Relaxed surfaces of PtGaAl (R-3m)

Miller indices refer to the conventional cell with roughly a = 4.2 Å, c = 20.6 Å. A slab's termination, or an adsorbate's site, needn't be the most stable one. Unless it was free, the lattice is the bulk crystal's, which may come from another functional.

A (0001) slab (4 Al, 4 Ga and 4 Pt atoms), relaxed in r2SCAN:
12
Lattice="4.1789 0 0 -2.0894 3.619 0 0 0 26.1978" pbc="T T F"
Ga 0 0 7.303
Pt 2.089 1.206 8.005
Al 0 2.413 8.827
Al 2.089 1.206 10.507
Pt 0 2.413 11.345
Ga 0 0 12.252
Ga 0 2.413 13.946
Pt 0 0 14.853
Al 2.089 1.206 15.691
Al 0 0 17.371
Pt 2.089 1.206 18.193
Ga 0 2.413 18.895

A (01-12) slab (10 Al, 10 Ga and 10 Pt atoms), relaxed in r2SCAN:
30
Lattice="4.1789 0 0 0 7.2574 0 0 0 29.5794" pbc="T T F"
Ga 0 2.464 7.37
Al 2.089 6.086 7.416
Pt 2.089 1.215 8.024
Pt 0 4.909 8.005
Al 0 0.04 8.814
Ga 2.089 3.666 8.797
Al 0 4.872 10.537
Ga 2.089 1.227 10.565
Pt 2.089 3.687 11.366
Pt 0 7.251 11.357
Ga 0 2.455 12.236
Al 2.089 6.062 12.245
Ga 0 0.004 13.938
Al 2.089 3.656 13.933
Pt 0 2.464 14.787
Pt 2.089 6.035 14.793
Ga 2.089 1.238 15.641
Al 0 4.843 15.646
Al 0 2.437 17.334
Ga 2.089 6.044 17.343
Pt 2.089 1.248 18.222
Pt 0 4.812 18.213
Ga 0 0.015 19.015
Al 2.089 3.627 19.043
Al 2.089 1.202 20.766
Ga 0 4.833 20.782
Pt 0 0.027 21.556
Pt 2.089 3.591 21.575
Al 0 2.413 22.163
Ga 2.089 6.035 22.21
